Relaxed structures from a DFT study of these cases:
- Al on Ga's site near the interface of amorphous Al2O3 on amorphous InGa3Zn2O8
- Al on Ga's site with added H near the interface of amorphous Al2O3 on amorphous InGa3Zn2O8

They can include metastable forms and reference structures, such as a clean host or a free molecule. Learned potentials proposed many of the starting structures, and made any amorphous part.

A periodic cell (Al52Ga30HIn10O158Zn20, charge -1), relaxed in r2SCAN:
271
Lattice="11 0 0 0 11 0 0 0 25.3497" pbc="T T T"
Ga 8.377 3.909 0.243
O 7.897 9.362 0.21
O 0.303 9.898 0.265
In 2.522 3.907 0.416
Zn 7.616 0.319 0.707
Zn 3.618 0.673 0.674
O 5.628 7.181 0.706
Ga 9.61 9.063 0.927
Ga 5.558 5.223 0.952
Ga 3.462 7.346 1.002
O 3.701 5.467 1.147
O 8.967 5.476 1.123
O 5.812 3.174 1.199
In 0.005 6.187 1.247
O 1.538 7.728 1.176
O 2.992 2.287 1.635
O 8.974 2.817 1.616
O 0.374 0.989 1.725
Zn 10.924 2.869 1.664
O 3.336 10.08 1.7
Zn 1.48 9.717 1.877
O 9.016 10.512 2.137
O 6.328 0.335 2.156
O 0.798 4.457 2.291
O 9.885 7.772 2.322
Ga 6.088 2.076 2.614
O 6.038 5.491 2.779
Zn 8.309 6.308 2.78
O 3.973 7.822 2.77
Ga 10.32 0.379 3.125
O 7.3 7.955 3.121
Ga 5.651 7.261 3.336
Ga 2.845 2.018 3.422
Zn 8.811 3.461 3.421
Ga 3.882 9.851 3.44
In 7.326 9.986 3.467
O 0.424 9.838 3.571
O 4.664 2.528 3.814
O 1.024 6.732 3.794
Zn 4.78 4.556 3.871
Ga 10.777 8.076 3.921
O 7.243 2.368 4.029
Ga 1.31 4.813 4.039
O 2.875 0.341 4.069
O 9.892 1.788 4.217
O 8.717 5.142 4.32
Zn 2.849 7.168 4.351
O 5.45 9.829 4.378
O 1.814 2.993 4.523
O 3.151 5.247 4.646
O 3.059 8.931 5.065
Zn 1.664 10.318 5.112
O 8.608 10.528 5.051
O 5.21 7.222 5.155
Ga 8.337 1.383 5.288
Ga 5.517 2.419 5.514
O 5.854 4.249 5.596
O 10.157 8.014 5.614
O 0.62 4.835 5.8
Ga 4.814 8.925 6.002
O 6.607 1.111 6.167
In 7.73 4.981 6.187
Zn 4.753 5.87 6.389
Zn 10.358 3.57 6.544
In 2.434 3.837 6.474
O 8.628 2.747 6.58
Zn 10.786 6.433 6.599
O 4.034 2.426 6.673
In 8.819 9.236 6.746
O 0.682 10.4 6.7
O 6.607 9.119 6.942
O 4.408 10.542 7.151
O 9.419 5.256 7.369
O 0.84 2.636 7.493
Ga 6.276 10.855 7.498
Zn 1.556 0.802 7.56
O 6.347 5.939 7.599
O 1.248 7.184 7.629
O 3.602 5.09 7.719
H 8.498 7.699 7.657
O 4.25 7.957 7.779
Ga 0.889 8.927 7.832
O 8.435 0.024 8.102
Ga 4.35 1.935 8.41
In 7.956 2.167 8.572
Zn 2.869 6.692 8.66
In 6.276 7.747 8.723
O 10.232 9.156 8.696
Ga 3.935 9.587 8.691
O 6.001 1.196 8.803
O 2.804 1.193 8.938
Ga 5.48 4.804 8.959
O 2.147 9.564 8.977
O 7.164 4.014 9.144
Ga 0.398 2.687 9.329
Zn 8.851 5.108 9.254
O 9.642 3.177 9.54
O 5.574 9.632 9.632
O 4.52 3.317 9.65
Ga 9.546 10.805 9.711
O 0.144 0.847 9.784
O 1.629 3.965 9.861
O 4.939 6.293 9.933
Ga 9.538 7.916 9.925
O 7.849 7.174 9.99
O 10.246 6.258 10.194
Zn 1.905 0.074 10.301
O 8.194 0.971 10.547
Zn 6.289 0.208 10.602
O 2.324 6.934 10.711
Ga 3.105 3.318 10.806
O 9.619 9.434 11.092
In 0.841 5.437 11.171
O 3.005 9.872 11.352
O 2.463 1.775 11.604
In 9.133 2.548 11.648
Ga 4.31 6.418 11.687
Zn 7.727 6.266 11.759
O 10.977 3.526 11.969
O 3.506 4.68 12.029
Ga 2.219 8.372 11.956
O 5.316 1.03 12.071
O 8.231 4.453 12.159
O 5.988 6.928 12.386
Zn 3.647 0.236 12.548
Ga 1.062 1.553 12.832
O 10.28 1.095 12.871
Ga 9.784 9.049 12.898
O 3.476 7.507 13.035
O 0.615 8.32 12.99
O 8.464 7.744 13.056
O 0.641 5.64 13.281
Ga 6.179 1.871 13.413
O 1.943 0.062 13.535
Ga 6.695 8.222 13.532
O 8.021 2.118 13.633
O 5.983 3.681 13.673
Al 0.053 4.049 13.672
Zn 4.114 4.174 13.749
Al 7.829 4.074 13.838
O 6.584 10.024 13.776
O 1.277 2.857 14.088
Al 0.729 7.056 14.273
O 9.716 10.003 14.469
Ga 9.457 0.931 14.608
O 9.559 4.037 14.605
O 7.497 5.583 14.804
Al 3.754 7.508 14.854
O 4.215 5.707 15.035
O 5.521 1.354 15.121
O 5.785 7.608 15.108
O 3.398 9.317 15.115
Al 2.033 10.481 15.166
O 2.101 6.793 15.292
O 10.366 7.278 15.331
Al 6.495 10.839 15.308
O 3.311 3.431 15.498
Al 5.887 5.784 15.639
Al 8.8 6.487 15.699
O 8.082 0.376 15.915
O 10.565 1.902 15.916
Al 1.479 2.518 15.853
Al 2.575 5.128 15.891
Al 9.988 8.983 15.977
O 2.33 0.968 16.053
O 0.883 4.284 16.14
O 8.307 8.198 16.11
O 0.716 9.656 16.057
Al 4.814 2.698 16.164
Al 9.884 3.582 16.4
O 5.853 4.118 16.488
O 5.786 9.804 16.521
Al 6.635 8.21 16.744
Al 4.119 9.377 16.751
O 8.162 2.877 16.947
O 9.046 5.194 16.927
O 4.106 7.662 17.015
O 6.725 6.369 17.192
Al 7.382 4.425 17.361
Al 8.052 1.219 17.479
O 2.723 5.314 17.633
O 4.394 1.949 17.666
O 2.962 10.212 17.662
O 1.633 2.535 17.817
Al 1.216 9.626 17.787
Al 2.77 1.036 17.931
O 10.271 9.114 18.104
O 10.386 3.467 18.226
Al 1.262 4.352 18.235
Al 2.957 6.986 18.162
O 1.492 7.962 18.243
O 6.626 0.618 18.33
O 9.45 0.821 18.49
O 6.94 8.542 18.469
O 0.975 0.204 18.602
Al 0.014 1.812 18.559
O 0.206 5.745 18.569
Al 7.342 6.837 18.936
Al 9.56 5.062 18.961
Al 10.842 7.437 18.96
O 7.606 4.78 19.085
O 9.085 6.872 19.103
Al 5.232 1.558 19.214
Al 9.558 10.253 19.347
Al 6.476 10.066 19.392
O 4.819 9.355 19.645
O 3.494 0.939 19.68
O 3.558 6.818 19.791
O 1.956 4.26 20.035
O 6.068 2.908 20.127
O 6.054 6.441 20.093
O 8.064 10.085 20.227
O 0.556 1.891 20.274
Al 1.083 0.148 20.487
Al 6.24 4.698 20.521
O 5.815 0.461 20.622
Al 5.004 7.833 20.64
O 2.2 9.737 20.585
O 9.881 4.706 20.681
O 0.289 7.492 20.678
Al 3.877 10.467 20.68
Al 3.029 5.484 20.795
O 10.538 10.317 20.78
Al 1.407 3.05 21.223
O 4.46 4.592 21.366
Al 6.672 1.812 21.482
Al 0.15 5.82 21.539
Al 1.835 8.144 21.533
O 6.355 8.59 21.6
O 1.911 6.247 21.924
O 3.697 8.22 21.889
Al 7.715 9.571 21.892
O 8.352 2.345 21.963
O 7.281 4.878 22.026
Al 8.964 4.209 22.144
O 2.781 2.453 22.24
O 1.117 0.387 22.281
O 0.52 3.991 22.389
O 4.019 10.934 22.481
Al 10.729 10.168 22.598
Al 4.225 3.397 22.657
O 9.2 9.05 22.721
O 7.208 0.104 22.842
O 5.721 2.465 22.837
O 9.886 6.03 22.775
Al 2.587 0.831 23.041
O 0.921 8.818 23.033
Al 6.667 5.764 23.442
O 5.093 6.383 23.401
Al 8.548 1.368 23.459
Al 4.313 7.908 23.483
Al 5.479 10.804 23.525
Al 9.342 7.468 23.554
O 10.043 0.475 23.869
O 9.328 3.76 23.938
O 7.669 7.109 24.034
Al 0.095 3.982 24.063
O 5.485 9.142 24.139
O 4.119 3.497 24.417
O 2.986 8.016 24.632
O 2.175 0.56 24.694
Al 5.776 2.597 24.766
O 6.707 4.576 24.821
Al 1.156 8.387 24.779
O 5.181 0.872 24.888
O 7.6 1.909 24.861
O 0.985 5.181 24.982
O 10.364 7.701 24.986
O 0.567 2.604 25.062
Al 6.677 8.196 25.068
Al 0.465 0.756 25.217

A periodic cell (Al52Ga30HIn10O158Zn20, charge -1), relaxed in r2SCAN:
271
Lattice="11 0 0 0 11 0 0 0 25.3497" pbc="T T T"
Ga 8.36 3.914 0.209
O 7.867 9.39 0.207
O 0.282 9.921 0.275
In 2.522 3.926 0.41
Zn 7.571 0.36 0.692
Zn 3.607 0.695 0.679
O 5.657 7.14 0.68
Ga 9.584 9.113 0.909
Ga 5.535 5.245 0.977
O 8.906 5.491 1.136
Ga 3.39 7.357 1.072
O 5.769 3.225 1.189
O 3.667 5.484 1.177
In 10.94 6.205 1.206
O 1.476 7.739 1.211
O 8.999 2.857 1.597
O 2.973 2.315 1.658
Zn 10.949 2.897 1.711
O 3.25 10.136 1.712
O 0.347 1.005 1.776
Zn 1.413 9.746 1.924
O 6.271 0.419 2.135
O 8.988 10.582 2.105
O 0.745 4.539 2.336
O 9.85 7.813 2.307
Ga 6.008 2.148 2.62
O 5.959 5.515 2.831
Zn 8.263 6.432 2.753
O 3.979 7.905 2.752
O 7.223 8.021 3.052
Ga 10.261 0.406 3.184
Zn 8.693 3.714 3.261
Ga 2.808 2.013 3.442
Ga 5.588 7.298 3.365
Ga 3.829 9.772 3.426
In 7.262 10.04 3.389
O 0.358 9.863 3.627
O 7.266 2.514 3.913
O 4.615 2.601 3.859
Ga 10.673 8.11 3.939
Zn 4.693 4.659 3.964
O 0.947 6.801 4.002
O 2.86 0.338 4.09
Ga 1.286 4.897 4.066
O 9.982 1.913 4.279
O 8.699 5.28 4.3
O 5.431 9.861 4.351
O 1.775 3.028 4.529
O 3.071 5.323 4.837
O 8.63 10.752 4.847
O 3.067 8.958 5.107
Ga 8.254 1.586 5.204
O 5.322 7.277 5.212
Zn 1.666 10.347 5.156
Zn 2.402 7.194 5.271
Ga 5.417 2.485 5.573
O 5.85 4.289 5.649
O 9.896 8.008 5.582
Zn 10.659 2.97 5.842
O 0.492 4.736 5.807
Ga 4.845 8.953 5.968
O 6.608 1.216 6.113
In 7.776 5.04 6.2
Zn 4.789 5.945 6.433
O 8.717 2.933 6.489
In 2.408 3.91 6.54
Zn 10.681 6.368 6.514
In 8.972 9.581 6.572
O 3.966 2.458 6.733
O 0.572 10.306 6.676
O 6.929 9.146 7.039
O 4.597 10.521 7.022
O 1.421 7.224 7.078
O 0.912 2.502 7.409
O 9.197 5.746 7.504
Ga 6.404 10.895 7.471
Zn 1.474 0.636 7.69
O 6.318 6.002 7.661
O 3.588 5.18 7.759
O 4.26 8.058 7.785
Ga 0.736 8.765 7.844
O 8.482 0.286 7.95
Ga 4.36 1.904 8.436
O 9.932 9.226 8.425
In 7.97 2.294 8.472
Ga 3.868 9.79 8.619
Zn 2.904 6.816 8.719
O 6.052 1.254 8.753
In 6.229 7.836 8.781
O 3.061 0.712 8.866
Ga 5.398 4.846 8.941
O 2.053 9.408 8.914
Ga 0.314 2.716 9.188
O 7.073 4.031 9.162
H 0.208 7.454 9.201
Zn 8.683 5.195 9.275
O 9.604 3.214 9.518
O 0.176 0.823 9.571
O 4.411 3.318 9.61
O 5.513 9.729 9.6
Ga 9.519 10.804 9.606
O 1.562 3.944 9.799
Ga 9.731 7.831 9.836
O 7.922 7.375 9.854
O 4.889 6.33 9.966
Zn 1.809 10.955 10.303
O 8.226 0.913 10.513
Zn 6.303 0.246 10.565
O 2.145 6.856 10.622
O 9.845 6.096 10.689
Ga 3.035 3.348 10.813
O 9.891 9.426 10.961
In 0.699 5.387 11.148
O 2.949 9.8 11.313
O 2.41 1.734 11.478
In 9.12 2.516 11.637
Zn 8.025 6.291 11.736
Ga 4.522 6.331 11.771
Ga 2.234 8.244 11.879
O 10.992 3.456 11.986
O 3.579 4.644 12.032
O 5.305 1.02 12.052
O 8.174 4.35 12.156
O 6.189 6.855 12.371
Zn 3.64 0.183 12.466
O 10.29 1.046 12.825
Ga 1.062 1.551 12.785
Ga 9.899 9.09 12.796
O 3.569 7.455 12.952
O 8.566 7.809 13.009
O 0.681 8.286 12.99
O 0.649 5.594 13.28
Ga 6.181 1.819 13.416
O 1.968 0.073 13.499
Ga 6.797 8.204 13.521
O 8.026 2.047 13.642
O 5.984 3.624 13.724
Al 0.073 4.009 13.692
Al 7.826 4.029 13.842
Zn 4.109 4.101 13.764
O 6.609 10.003 13.763
O 1.321 2.823 14.068
Al 0.732 7.017 14.261
O 9.753 9.989 14.41
Ga 9.466 0.901 14.581
O 9.563 3.986 14.598
O 7.529 5.561 14.795
Al 3.787 7.48 14.797
O 4.244 5.68 15.008
O 5.539 1.314 15.13
O 5.81 7.586 15.07
O 3.401 9.281 15.074
Al 2.039 10.461 15.123
O 2.135 6.77 15.241
O 10.381 7.245 15.335
Al 6.522 10.807 15.301
O 3.331 3.406 15.505
Al 5.913 5.763 15.62
Al 8.812 6.465 15.718
Al 1.502 2.491 15.839
O 8.114 0.323 15.919
O 10.582 1.875 15.894
Al 2.595 5.113 15.876
Al 9.997 8.969 15.912
O 2.343 0.935 16.037
O 0.721 9.642 16.033
O 0.901 4.263 16.106
O 8.317 8.19 16.08
Al 4.843 2.673 16.159
Al 9.89 3.544 16.391
O 5.868 4.105 16.493
O 5.789 9.779 16.501
Al 6.641 8.193 16.727
Al 4.12 9.35 16.712
O 8.171 2.845 16.943
O 9.059 5.16 16.927
O 4.136 7.639 17.002
O 6.753 6.36 17.171
Al 7.395 4.395 17.362
Al 8.068 1.184 17.473
O 2.732 5.306 17.619
O 2.977 10.181 17.644
O 4.407 1.928 17.659
O 1.649 2.518 17.799
Al 1.219 9.609 17.767
Al 2.783 1.007 17.917
O 10.296 9.101 18.117
O 10.404 3.447 18.212
Al 1.274 4.338 18.222
Al 2.981 6.978 18.153
O 1.51 7.944 18.221
O 6.635 0.598 18.324
O 9.466 0.801 18.489
Al 0.031 1.791 18.547
O 6.952 8.534 18.452
O 0.998 0.19 18.59
O 0.216 5.73 18.556
Al 9.572 5.05 18.948
Al 7.351 6.831 18.926
Al 10.858 7.428 18.945
O 7.612 4.769 19.081
O 9.096 6.858 19.085
Al 5.239 1.544 19.207
Al 9.566 10.232 19.349
Al 6.484 10.051 19.382
O 3.505 0.92 19.67
O 4.835 9.341 19.666
O 3.561 6.819 19.792
O 1.956 4.255 20.027
O 6.066 2.905 20.116
O 6.062 6.441 20.083
O 8.067 10.068 20.227
O 0.568 1.881 20.261
Al 1.093 0.138 20.48
Al 6.24 4.697 20.511
O 5.825 0.459 20.624
O 2.208 9.729 20.589
O 9.888 4.699 20.674
O 0.298 7.487 20.667
Al 5.011 7.824 20.667
Al 3.884 10.459 20.685
Al 3.026 5.483 20.787
O 10.544 10.316 20.781
Al 1.404 3.045 21.214
O 4.458 4.592 21.349
Al 6.664 1.821 21.478
Al 0.153 5.821 21.531
Al 1.837 8.143 21.538
O 6.362 8.576 21.626
O 1.911 6.24 21.924
O 3.692 8.217 21.911
Al 7.71 9.577 21.897
O 8.345 2.347 21.962
O 7.28 4.883 22.017
Al 8.96 4.213 22.133
O 2.779 2.451 22.229
O 1.118 0.388 22.277
O 0.524 3.982 22.39
O 4.016 10.938 22.487
Al 4.215 3.405 22.642
Al 10.732 10.18 22.599
O 9.201 9.068 22.723
O 5.712 2.481 22.829
O 9.888 6.04 22.763
O 7.2 0.105 22.858
Al 2.582 0.836 23.044
O 0.918 8.822 23.043
Al 6.656 5.77 23.435
O 5.079 6.381 23.379
Al 8.537 1.371 23.457
Al 9.336 7.478 23.536
Al 4.288 7.897 23.516
Al 5.468 10.803 23.539
O 10.04 0.495 23.874
O 9.33 3.775 23.926
O 7.667 7.115 24.02
Al 0.094 3.977 24.062
O 5.46 9.142 24.161
O 4.096 3.514 24.401
O 2.158 0.588 24.698
O 2.961 8.005 24.673
Al 5.763 2.636 24.751
O 6.692 4.567 24.798
Al 1.141 8.405 24.796
O 5.171 0.898 24.886
O 7.592 1.943 24.855
O 0.964 5.186 24.987
O 10.34 7.723 24.982
O 0.558 2.621 25.096
Al 6.672 8.191 25.065
Al 0.452 0.778 25.244

A periodic cell (Al52Ga30HIn10O158Zn20, charge -1), relaxed in r2SCAN:
271
Lattice="11 0 0 0 11 0 0 0 25.3497" pbc="T T T"
Ga 8.352 3.879 0.222
O 7.861 9.361 0.206
O 0.228 9.895 0.225
In 2.48 3.901 0.452
Zn 7.605 0.345 0.715
Zn 3.558 0.758 0.654
Ga 5.522 5.118 0.946
O 5.776 7.133 0.86
Ga 9.56 9.047 0.935
Ga 3.231 7.31 0.991
O 8.906 5.446 1.14
O 3.674 5.492 1.103
O 5.707 3.111 1.165
In 10.912 6.152 1.244
O 1.395 7.717 1.174
O 8.942 2.797 1.609
O 3.217 10.125 1.575
O 0.315 0.93 1.735
O 2.921 2.31 1.706
Zn 10.894 2.824 1.729
Zn 1.369 9.866 1.864
O 6.286 0.359 2.117
O 8.974 10.519 2.125
O 0.724 4.446 2.335
O 9.834 7.759 2.348
Ga 5.965 2.078 2.632
O 3.888 7.896 2.631
O 6.104 5.348 2.712
Zn 8.259 6.362 2.801
Ga 5.609 7.19 2.941
Ga 10.255 0.341 3.179
O 7.224 7.974 3.191
Zn 8.627 3.645 3.289
Ga 3.803 9.835 3.276
In 7.269 10.001 3.433
Ga 2.809 2.03 3.51
O 0.361 9.809 3.59
O 7.245 2.389 3.936
O 4.624 2.508 3.906
O 1.016 6.725 3.888
O 2.787 0.286 3.995
Ga 10.735 8.039 3.963
Ga 1.212 4.784 4.093
O 9.975 1.836 4.241
Zn 4.926 4.767 4.191
O 5.35 9.973 4.238
O 8.722 5.209 4.32
Zn 2.918 7.044 4.315
O 1.619 2.836 4.61
O 3.005 5.022 4.661
O 4.919 6.752 4.69
O 8.644 10.656 4.92
O 3.04 8.887 5.02
Zn 1.639 10.28 5.104
Ga 8.304 1.51 5.214
Ga 5.492 2.396 5.582
O 10.085 8.034 5.66
Zn 10.777 2.843 5.833
O 5.971 4.154 5.765
Ga 4.728 9.117 5.809
O 0.507 4.692 5.852
O 6.677 1.101 6.168
H 5.954 8.279 6.199
In 7.809 4.985 6.251
O 8.81 2.863 6.458
In 2.504 3.912 6.502
Zn 10.759 6.332 6.597
Zn 4.758 6.469 6.558
O 4.021 2.393 6.743
In 9.224 9.658 6.722
O 0.62 10.293 6.681
O 4.552 10.489 7.088
O 1.006 2.451 7.467
O 9.19 5.789 7.496
O 1.327 7.042 7.536
Ga 6.337 10.818 7.503
O 6.328 6.156 7.624
Zn 1.604 0.596 7.744
O 3.718 5.19 7.697
O 7.362 9.34 7.668
Ga 0.893 8.749 7.79
O 4.145 8.013 8.04
O 9.121 0.42 8.051
In 8.091 2.252 8.425
Ga 4.471 1.932 8.459
O 10.174 8.921 8.535
O 6.17 1.218 8.754
Ga 5.436 4.877 8.81
Zn 2.86 6.688 8.793
Ga 3.853 9.772 8.751
O 7.138 4.046 8.916
In 6.194 7.882 8.889
O 1.997 9.633 8.911
O 3.179 0.775 8.969
Ga 0.384 2.752 9.207
Zn 8.783 5.165 9.249
O 9.663 3.267 9.539
O 4.518 3.346 9.626
O 5.469 9.748 9.729
O 1.637 3.982 9.824
Ga 9.662 10.943 9.778
O 0.271 0.956 9.875
Ga 9.526 7.933 9.934
O 4.954 6.252 10.017
O 7.816 7.315 10.04
Zn 1.92 0.088 10.401
O 10.087 6.25 10.388
Zn 6.346 0.266 10.593
O 8.245 0.977 10.568
O 2.112 6.942 10.66
Ga 3.123 3.374 10.804
O 9.825 9.49 11.025
In 0.766 5.409 11.175
O 2.999 9.822 11.338
O 2.51 1.808 11.577
In 9.163 2.567 11.643
Ga 4.5 6.343 11.786
Zn 7.896 6.298 11.756
Ga 2.231 8.302 11.926
O 0.013 3.519 12.006
O 5.34 1.048 12.072
O 3.539 4.684 12.06
O 8.244 4.44 12.157
Zn 3.688 0.204 12.511
O 6.134 6.875 12.461
Ga 1.087 1.598 12.795
O 10.309 1.098 12.863
Ga 9.884 9.115 12.863
O 3.545 7.473 12.98
O 8.555 7.822 13.011
O 0.672 8.347 13.037
O 0.618 5.654 13.302
Ga 6.199 1.877 13.419
O 1.976 0.098 13.499
O 8.04 2.118 13.641
Ga 6.787 8.233 13.555
O 5.999 3.688 13.687
Al 0.076 4.059 13.717
Zn 4.108 4.124 13.772
Al 7.843 4.079 13.839
O 6.603 10.028 13.78
O 1.306 2.86 14.094
Al 0.723 7.065 14.297
O 9.732 10.025 14.459
Ga 9.467 0.943 14.598
O 9.564 4.028 14.617
O 7.526 5.596 14.804
Al 3.777 7.5 14.812
O 4.232 5.702 15.022
O 5.537 1.359 15.125
O 5.793 7.613 15.1
O 3.395 9.306 15.082
Al 2.03 10.483 15.121
O 2.126 6.794 15.27
Al 6.506 10.842 15.31
O 10.37 7.282 15.372
O 3.323 3.428 15.511
Al 5.904 5.784 15.621
Al 8.803 6.494 15.737
O 8.093 0.371 15.92
O 10.571 1.902 15.92
Al 1.485 2.512 15.855
Al 2.588 5.132 15.887
O 2.329 0.955 16.041
Al 9.982 9 15.97
O 0.722 9.659 16.034
O 0.891 4.288 16.125
O 8.292 8.214 16.09
Al 4.828 2.696 16.167
Al 9.877 3.572 16.406
O 5.859 4.122 16.486
O 5.777 9.811 16.513
Al 6.619 8.213 16.736
Al 4.109 9.373 16.719
O 9.046 5.185 16.944
O 8.159 2.874 16.955
O 4.12 7.665 17.017
O 6.737 6.371 17.181
Al 7.377 4.421 17.369
Al 8.049 1.215 17.479
O 2.72 5.318 17.629
O 4.387 1.946 17.66
O 2.968 10.202 17.652
O 1.633 2.531 17.806
Al 1.217 9.626 17.762
Al 2.764 1.026 17.917
O 10.258 9.116 18.08
O 10.389 3.461 18.222
Al 1.258 4.351 18.228
Al 2.957 6.994 18.153
O 1.484 7.961 18.222
O 6.616 0.624 18.326
O 9.442 0.812 18.491
Al 0.009 1.801 18.548
O 6.928 8.546 18.46
O 0.976 0.198 18.586
O 0.199 5.741 18.562
Al 7.33 6.841 18.932
Al 10.837 7.437 18.942
Al 9.553 5.061 18.954
O 7.59 4.784 19.09
O 9.075 6.873 19.09
Al 5.212 1.563 19.207
Al 9.531 10.237 19.337
Al 6.458 10.073 19.373
O 3.479 0.936 19.668
O 4.815 9.353 19.665
O 3.534 6.822 19.79
O 1.939 4.255 20.03
O 6.025 2.924 20.119
O 6.035 6.45 20.085
O 8.036 10.069 20.227
O 0.544 1.879 20.262
Al 1.069 0.133 20.473
Al 6.214 4.709 20.52
O 5.794 0.472 20.616
O 2.195 9.725 20.583
O 9.863 4.694 20.674
O 0.275 7.489 20.66
Al 4.981 7.832 20.653
Al 3.863 10.476 20.674
Al 2.999 5.489 20.791
O 10.522 10.301 20.759
Al 1.379 3.044 21.216
O 4.434 4.621 21.388
Al 6.624 1.834 21.476
Al 0.123 5.821 21.529
Al 1.811 8.136 21.532
O 6.318 8.567 21.645
O 1.877 6.237 21.923
O 3.672 8.174 21.91
Al 7.676 9.56 21.893
O 8.306 2.339 21.957
O 7.248 4.885 22.026
Al 8.936 4.22 22.141
O 2.759 2.441 22.217
O 1.094 0.37 22.265
O 0.499 3.977 22.395
O 3.991 10.909 22.479
Al 10.698 10.163 22.579
Al 4.178 3.408 22.662
O 9.849 6.035 22.749
O 9.168 9.047 22.705
O 5.679 2.485 22.828
O 7.16 0.076 22.854
Al 2.559 0.824 23.031
O 0.873 8.806 23.021
Al 8.494 1.337 23.437
Al 6.63 5.74 23.462
O 5.054 6.362 23.538
Al 9.294 7.464 23.535
Al 4.256 7.879 23.517
Al 5.437 10.75 23.542
O 10.005 0.478 23.834
O 9.301 3.779 23.925
O 7.633 7.091 24.026
Al 0.067 3.965 24.07
O 5.426 9.098 24.195
O 4.054 3.48 24.419
O 2.892 7.99 24.626
O 2.111 0.599 24.678
Al 5.735 2.571 24.744
O 7.569 1.902 24.841
O 6.675 4.521 24.809
Al 1.061 8.383 24.773
O 5.122 0.861 24.857
O 0.949 5.164 25
O 10.29 7.685 24.981
O 0.491 2.598 25.099
Al 6.66 8.164 25.092
Al 0.397 0.76 25.198
